Relaxed surfaces of MgBe13Te14 (P3)

Miller indices refer to the conventional cell with roughly a = 10.7 Å, c = 6.6 Å. A slab's termination, or an adsorbate's site, needn't be the most stable one. Unless it was free, the lattice is the bulk crystal's, which may come from another functional.

A (10-10) slab (26 Be, 2 Mg and 28 Te atoms), relaxed in r2SCAN with the first 29 atoms held:
56
Lattice="6.6409 0 0 0 10.6619 0 0 0 32.0652" pbc="T T F"
Be 3.333 4.553 11.466
Be 0 9.225 12.425
Te 2.47 9.159 12.416
Be 3.318 0.773 12.841
Te 5.794 0.824 12.822
Mg 0.006 5.331 13.733
Te 2.736 5.331 13.733
Be 3.333 7.683 14.193
Te 5.768 7.856 14.23
Be 0.002 1.46 15.049
Te 2.472 1.503 15.043
Be 3.333 3.757 15.54
Te 5.768 3.638 15.672
Be 0.002 8.406 16.428
Te 2.472 8.379 16.393
Be 3.32 0 16.811
Te 5.798 0 16.811
Te 2.47 4.558 17.707
Be 0 4.516 17.76
Be 3.318 6.837 18.127
Te 5.794 6.796 18.092
Be 0.002 0.796 18.956
Te 2.472 0.78 18.996
Te 5.794 3.042 19.519
Be 3.318 3.052 19.465
Be 0 7.582 20.248
Te 2.47 7.607 20.31
Te 5.768 9.829 20.531
Be 3.333 9.884 20.7
Te 2.497 3.01 7.106
Te 5.811 5.393 7.424
Be 0.244 3.302 7.721
Be 3.569 4.904 8.021
Te 2.513 9.868 8.381
Te 5.766 1.479 8.833
Be 3.243 1.479 8.877
Be 0.276 10.063 8.988
Be 6.636 6.092 9.618
Te 2.474 6.139 9.765
Te 5.794 8.365 10.234
Be 3.3 8.453 10.188
Be 0.004 2.273 11.036
Te 2.47 2.28 11.092
Te 5.773 4.523 11.288
Te 2.469 3.821 21.645
Be 6.608 3.799 21.731
Te 5.791 6.122 22.02
Be 3.306 6.117 22.094
Be 3.674 2.186 22.919
Te 2.68 10.66 22.971
Mg 6.495 0.035 23.111
Te 5.81 2.625 23.701
Be 0.209 7.244 23.852
Be 3.647 8.821 24.203
Te 2.482 6.77 24.291
Te 5.802 8.919 25.12

A (10-10) slab (26 Be, 2 Mg and 28 Te atoms), relaxed in r2SCAN with the first 28 atoms held:
56
Lattice="6.6409 0 0 0 10.6619 0 0 0 31.9736" pbc="T T F"
Be 3.318 8.383 11.582
Te 5.794 8.373 11.636
Be 0 2.251 12.365
Te 2.47 2.277 12.427
Te 5.768 4.498 12.648
Be 3.333 4.553 12.817
Be 0 9.225 13.776
Te 2.47 9.159 13.767
Be 3.318 0.773 14.191
Te 5.794 0.824 14.173
Mg 0.006 5.331 15.083
Te 2.736 5.331 15.083
Be 3.333 7.683 15.543
Te 5.768 7.856 15.58
Be 0.002 1.46 16.399
Te 2.472 1.503 16.393
Be 3.333 3.757 16.89
Te 5.768 3.638 17.022
Te 2.472 8.379 17.744
Be 0.002 8.406 17.778
Be 3.32 0 18.161
Te 5.798 0 18.161
Be 0 4.516 19.11
Te 2.47 4.558 19.057
Te 5.794 6.796 19.442
Be 3.318 6.837 19.477
Be 0.002 0.796 20.306
Te 2.472 0.78 20.347
Te 2.509 6.802 7.116
Te 5.812 9.156 7.592
Be 0.265 7.08 7.752
Be 3.555 8.668 8.102
Te 2.516 3.015 8.42
Be 3.248 5.294 8.91
Te 5.773 5.308 8.876
Be 0.278 3.209 9.024
Be 6.628 9.828 9.792
Te 2.474 9.916 9.836
Te 5.793 1.458 10.202
Be 3.302 1.573 10.21
Be 0.005 6.121 11.082
Te 2.473 6.109 11.125
Be 3.326 3.04 20.788
Te 5.799 3.042 20.888
Be 6.612 7.542 21.627
Te 2.462 7.636 21.653
Te 5.794 9.835 21.933
Be 3.344 9.925 22.113
Be 3.594 5.927 22.874
Te 2.455 3.822 23.007
Be 6.552 3.916 23.101
Te 5.826 6.205 23.478
Mg 0.235 0.426 24.112
Be 3.664 2.12 24.238
Te 2.87 10.56 24.438
Te 5.779 2.687 25.073

A (41-50) slab (78 Be, 6 Mg and 84 Te atoms), relaxed in r2SCAN with the first 56 atoms held:
168
Lattice="6.6409 0 0 0 48.8588 0 0 0 24.8222" pbc="T T F"
Te 5.768 18.745 11.19
Be 0 7.019 11.32
Be 0.002 13.921 11.349
Be 3.333 18.654 11.341
Te 5.794 46.523 11.329
Be 3.318 4.67 11.398
Te 5.794 4.718 11.425
Te 2.47 6.988 11.38
Be 3.32 11.633 11.398
Te 5.798 11.633 11.398
Te 2.472 13.953 11.377
Be 0.002 21.002 11.389
Te 2.472 20.961 11.404
Te 5.768 25.346 11.388
Be 3.333 25.523 11.391
Mg 0.006 27.919 11.398
Te 2.736 27.919 11.398
Te 5.794 32.517 11.441
Be 3.318 32.564 11.413
Be 0 34.812 11.404
Te 2.47 34.879 11.4
Te 2.47 41.89 11.415
Be 3.318 46.524 11.384
Te 2.472 48.844 11.415
Be 3.333 39.581 11.462
Be 0 41.927 11.471
Be 0.002 48.835 11.457
Te 5.768 39.667 11.618
Te 5.768 8.276 13.205
Te 5.794 36.053 13.344
Be 0 45.408 13.335
Be 3.32 1.163 13.413
Te 5.798 1.163 13.413
Be 0.002 3.451 13.363
Te 2.472 3.483 13.392
Be 3.333 8.184 13.356
Be 0.002 10.532 13.404
Te 2.472 10.491 13.418
Te 5.768 14.876 13.403
Be 3.333 15.053 13.406
Mg 0.006 17.45 13.413
Te 2.736 17.45 13.413
Be 3.318 22.094 13.428
Be 0 24.342 13.419
Te 2.47 24.41 13.415
Te 2.47 31.421 13.43
Be 3.318 36.054 13.399
Te 2.472 38.374 13.43
Be 3.318 43.059 13.413
Te 5.794 43.107 13.44
Te 2.47 45.377 13.395
Te 5.794 22.048 13.456
Be 3.333 29.112 13.477
Be 0 31.457 13.486
Be 0.002 38.365 13.472
Te 5.768 29.197 13.632
Te 5.77 39.746 6.878
Te 5.761 46.089 7.133
Te 2.868 0.094 7.216
Te 5.808 18.546 7.182
Te 5.808 32.512 7.233
Te 5.804 4.582 7.338
Te 2.491 7.005 7.305
Te 5.802 11.61 7.339
Te 2.481 14.002 7.322
Te 2.486 20.96 7.317
Te 5.802 25.537 7.303
Te 2.491 27.94 7.292
Te 2.491 34.931 7.294
Te 2.465 41.987 7.334
Mg 0.24 48.485 7.64
Be 0.228 27.573 7.82
Be 3.612 39.973 7.797
Be 0.186 41.619 7.827
Be 3.63 46.798 7.836
Be 3.55 4.989 7.926
Be 0.233 6.615 7.872
Be 3.545 11.985 7.929
Be 0.226 13.63 7.923
Be 3.571 18.936 7.862
Be 0.223 20.547 7.864
Be 3.553 25.925 7.902
Be 3.569 32.916 7.887
Be 0.245 34.487 7.859
Te 5.768 29.213 9.124
Be 6.628 17.512 9.242
Mg 6.593 38.538 9.211
Be 3.304 8.104 9.335
Te 5.788 8.169 9.317
Be 3.304 15.096 9.347
Be 3.309 22.059 9.344
Te 5.796 22.1 9.341
Be 6.629 24.399 9.296
Be 3.328 29.074 9.288
Be 6.633 31.495 9.306
Be 3.325 35.968 9.344
Be 6.602 45.338 9.298
Be 3.336 1.14 9.392
Te 2.462 3.468 9.415
Be 6.618 3.566 9.412
Te 2.468 10.439 9.403
Be 6.622 10.499 9.359
Te 5.787 15.178 9.392
Te 2.468 17.431 9.37
Te 2.465 24.387 9.376
Te 2.474 31.4 9.392
Te 5.778 35.905 9.389
Te 2.718 38.395 9.378
Be 3.289 43.024 9.38
Te 2.461 45.364 9.387
Te 5.789 1.261 9.545
Te 5.777 43.019 9.461
Te 5.787 46.637 15.257
Be 6.621 0.061 15.447
Te 5.78 4.462 15.433
Te 2.722 6.972 15.433
Te 2.461 13.91 15.411
Te 2.473 20.928 15.449
Be 3.305 25.569 15.449
Te 5.788 25.642 15.381
Te 2.465 27.902 15.445
Te 2.464 34.889 15.402
Be 6.615 34.972 15.43
Te 5.786 39.546 15.429
Te 2.47 41.875 15.416
Be 3.336 46.516 15.42
Te 2.466 48.834 15.405
Be 3.324 4.541 15.46
Be 3.299 11.586 15.466
Te 5.783 11.586 15.452
Be 6.625 13.899 15.479
Be 3.331 18.598 15.536
Be 3.303 32.558 15.462
Te 5.787 32.646 15.458
Be 3.297 39.521 15.464
Be 6.607 41.881 15.479
Mg 6.593 7.096 15.6
Be 6.639 21.024 15.555
Be 6.626 27.975 15.567
Te 5.771 18.74 15.717
Be 3.57 1.459 16.92
Be 0.24 2.992 16.937
Be 3.548 15.436 16.897
Be 3.554 22.49 16.912
Be 0.224 24.157 16.902
Be 3.562 29.431 16.937
Be 0.217 31.078 16.932
Be 3.548 36.425 16.886
Be 0.234 38.051 16.924
Be 3.622 8.525 17.035
Be 0.196 10.15 17.043
Be 0.226 17.075 16.992
Be 3.63 43.319 16.961
Mg 0.249 45.012 17.161
Te 2.484 3.476 17.5
Te 2.476 10.537 17.509
Te 5.799 15.03 17.479
Te 2.489 17.446 17.522
Te 5.806 22.165 17.547
Te 2.485 24.511 17.49
Te 2.483 31.46 17.489
Te 5.801 36.032 17.477
Te 2.489 38.442 17.503
Te 5.804 0.997 17.559
Te 5.805 29.061 17.602
Te 2.874 45.472 17.595
Te 5.768 42.623 17.654
Te 5.776 8.266 17.957

A (11-20) slab (26 Be, 2 Mg and 28 Te atoms), relaxed in r2SCAN with the first 20 atoms held:
56
Lattice="6.6409 0 0 0 18.4669 0 0 0 25.0149" pbc="T T F"
Be 3.333 6.967 11.013
Te 2.47 13.207 11.009
Te 5.768 6.798 11.068
Be 0 13.26 11.05
Te 2.47 17.15 11.739
Be 0 17.159 11.672
Be 3.333 11.04 11.809
Te 5.768 11.172 11.928
Be 0.002 2.694 12.491
Te 2.472 2.66 12.518
Be 3.318 14.965 12.514
Te 5.794 15.019 12.524
Te 5.768 0.497 13.041
Be 3.333 0.46 13.214
Be 0 6.515 13.315
Te 2.47 6.577 13.29
Be 3.318 4.394 14.06
Te 5.794 4.359 14.101
Be 0.002 10.549 14.106
Te 2.472 10.543 14.063
Te 2.49 11.968 7.134
Te 5.784 9.687 7.454
Be 0.224 11.757 7.719
Te 2.528 15.86 7.868
Be 3.623 10.215 8.231
Be 0.305 15.694 8.491
Te 2.532 1.331 8.637
Te 5.767 13.634 8.739
Be 3.243 13.692 8.705
Be 0.307 1.166 9.246
Te 2.536 5.291 9.392
Be 3.237 17.597 9.428
Te 5.768 17.563 9.372
Be 0.314 5.064 9.997
Mg 6.575 9.263 10.059
Te 5.774 3.031 10.158
Be 3.241 3.085 10.191
Te 2.715 9.239 10.237
Te 5.79 8.344 14.745
Be 3.303 8.329 14.835
Te 2.464 14.5 14.812
Be 6.553 14.429 14.862
Be 3.624 12.408 15.028
Te 2.689 0 15.576
Te 5.851 12.234 15.686
Mg 6.505 18.441 15.696
Be 3.705 16.299 15.812
Te 2.459 3.955 16.356
Be 6.564 3.969 16.446
Be 3.705 1.917 16.614
Te 5.836 15.955 16.619
Be 0.238 7.451 16.671
Te 2.494 7.996 17.115
Be 3.577 5.903 17.218
Te 5.831 1.916 17.509
Te 5.82 5.78 17.926

A (21-30) slab (39 Be, 3 Mg and 42 Te atoms), relaxed in r2SCAN with the first 32 atoms held:
84
Lattice="6.6409 0 0 0 28.2086 0 0 0 24.619" pbc="T T F"
Be 3.32 2.015 10.479
Te 5.798 2.015 10.479
Te 2.47 14.948 10.65
Be 0 14.882 10.663
Te 5.794 12.616 11.028
Be 3.318 12.659 10.994
Be 0 25.646 11.061
Te 2.47 25.624 11.125
Be 3.318 23.332 11.474
Te 5.794 23.383 11.493
Mg 0.006 8.06 11.642
Te 2.736 8.06 11.642
Te 5.768 5.511 12
Be 3.333 5.687 11.978
Be 0.002 18.695 12.203
Te 2.472 18.697 12.159
Te 5.794 16.388 12.406
Be 3.318 16.397 12.46
Be 0.002 1.212 12.622
Te 2.472 1.174 12.642
Te 5.768 27.159 12.747
Be 3.333 27.09 12.91
Te 2.47 11.815 13.153
Be 0 11.86 13.204
Be 3.333 9.537 13.53
Be 0.002 22.406 13.593
Te 2.472 22.442 13.617
Te 5.768 9.643 13.671
Be 3.32 20.149 13.969
Te 5.798 20.149 13.969
Te 2.47 4.874 14.14
Be 0 4.808 14.153
Te 2.509 25.086 7.105
Te 5.812 22.679 7.466
Te 2.514 7.536 7.602
Be 0.263 24.754 7.712
Te 5.816 5.143 7.939
Te 2.884 18.195 7.982
Be 3.559 23.173 7.999
Be 0.263 7.223 8.175
Te 5.788 15.349 8.384
Be 3.569 5.623 8.479
Mg 0.258 17.795 8.484
Te 2.525 0.631 8.608
Be 3.647 16.156 8.917
Te 5.772 26.5 8.886
Be 3.249 26.535 8.952
Te 5.76 9.075 9.134
Te 2.54 11.312 9.102
Be 0.288 0.36 9.178
Be 3.292 9.013 9.41
Be 0.301 11.062 9.632
Te 2.47 21.859 9.678
Be 6.623 21.959 9.661
Be 3.341 19.543 9.987
Te 2.468 4.296 10.145
Be 6.63 4.285 10.071
Te 5.797 19.695 10.12
Te 5.789 2.54 14.499
Be 3.299 2.556 14.512
Te 2.474 15.527 14.616
Be 6.625 15.613 14.632
Be 3.305 13.219 15.007
Te 5.793 13.314 14.993
Be 3.685 24.017 14.961
Te 2.69 26.196 15.142
Mg 6.507 26.14 15.269
Be 3.603 6.535 15.432
Te 5.836 23.52 15.647
Te 2.449 8.615 15.677
Be 6.569 8.593 15.749
Be 0.254 18.884 15.663
Be 3.56 17.272 15.85
Te 5.838 6.266 15.994
Te 2.51 19.363 16.155
Be 0.223 1.312 16.25
Te 5.814 16.968 16.497
Be 3.661 27.952 16.485
Te 2.494 1.789 16.683
Be 0.227 11.949 16.662
Be 3.589 10.342 16.907
Te 2.491 12.417 17.172
Te 5.812 27.773 17.402
Te 5.823 10.039 17.599

A (12-30) slab (39 Be, 3 Mg and 42 Te atoms), relaxed in r2SCAN with the first 28 atoms held:
84
Lattice="6.6409 0 0 0 28.2086 0 0 0 22.6829" pbc="T T F"
Be 0 10.069 10.65
Mg 0.006 2.015 10.737
Te 2.736 2.015 10.737
Te 2.47 6.063 10.746
Te 2.47 10.073 10.717
Te 2.472 14.126 10.731
Be 0.002 14.154 10.698
Te 2.47 18.118 10.749
Be 0.002 26.135 10.714
Te 2.472 26.177 10.722
Be 0 6.123 10.776
Be 0 18.061 10.785
Be 0.002 22.173 10.8
Te 2.472 22.159 10.759
Te 5.768 12.1 11.654
Be 3.333 12.096 11.831
Te 5.794 20.106 11.845
Be 3.333 4.087 11.941
Be 3.318 8.074 11.892
Te 5.794 8.129 11.891
Be 3.318 16.119 11.917
Be 3.318 20.134 11.892
Be 3.32 24.179 11.9
Te 5.798 24.179 11.9
Be 3.333 28.145 11.929
Te 5.768 4.238 12.033
Te 5.794 16.093 11.965
Te 5.768 27.99 12.015
Te 2.941 20.149 7.067
Te 2.546 0.006 7.162
Te 2.545 4.064 7.176
Te 2.54 8.045 7.17
Te 2.534 12.074 7.178
Te 2.534 16.098 7.157
Te 2.526 24.202 7.177
Mg 0.333 20.15 7.509
Be 0.315 0.039 7.743
Be 0.315 4.077 7.763
Be 0.316 8.027 7.803
Be 0.308 12.041 7.804
Be 0.319 16.012 7.807
Be 0.317 24.298 7.853
Te 5.758 2.055 8.03
Be 3.282 2.031 8.316
Te 5.773 10.027 8.315
Te 5.774 14.046 8.346
Te 5.782 6.047 8.433
Be 3.25 6.054 8.394
Be 3.241 10.058 8.365
Be 3.241 14.094 8.369
Be 3.27 18.089 8.386
Be 3.27 22.203 8.397
Be 3.247 26.212 8.371
Te 5.774 26.282 8.392
Te 5.76 17.927 8.488
Te 5.761 22.367 8.491
Te 2.465 8.047 14.235
Te 2.69 12.097 14.237
Te 2.449 20.164 14.224
Be 6.553 20.184 14.196
Te 2.454 24.192 14.239
Te 2.45 4.023 14.276
Be 6.565 4.035 14.341
Be 6.552 7.998 14.296
Te 2.461 16.137 14.257
Be 6.558 16.187 14.333
Be 6.552 24.205 14.26
Be 6.561 28.134 14.339
Te 2.451 28.185 14.267
Mg 6.505 12.107 14.358
Be 3.619 1.999 14.815
Be 3.637 6.036 14.839
Be 3.628 18.162 14.801
Be 3.625 22.174 14.78
Be 3.644 26.183 14.847
Be 3.706 10.01 14.875
Be 3.71 14.179 14.892
Te 5.851 18.227 15.447
Te 5.85 22.176 15.412
Te 5.841 1.982 15.456
Te 5.85 6.014 15.54
Te 5.851 26.151 15.565
Te 5.838 9.834 15.727
Te 5.835 14.36 15.766
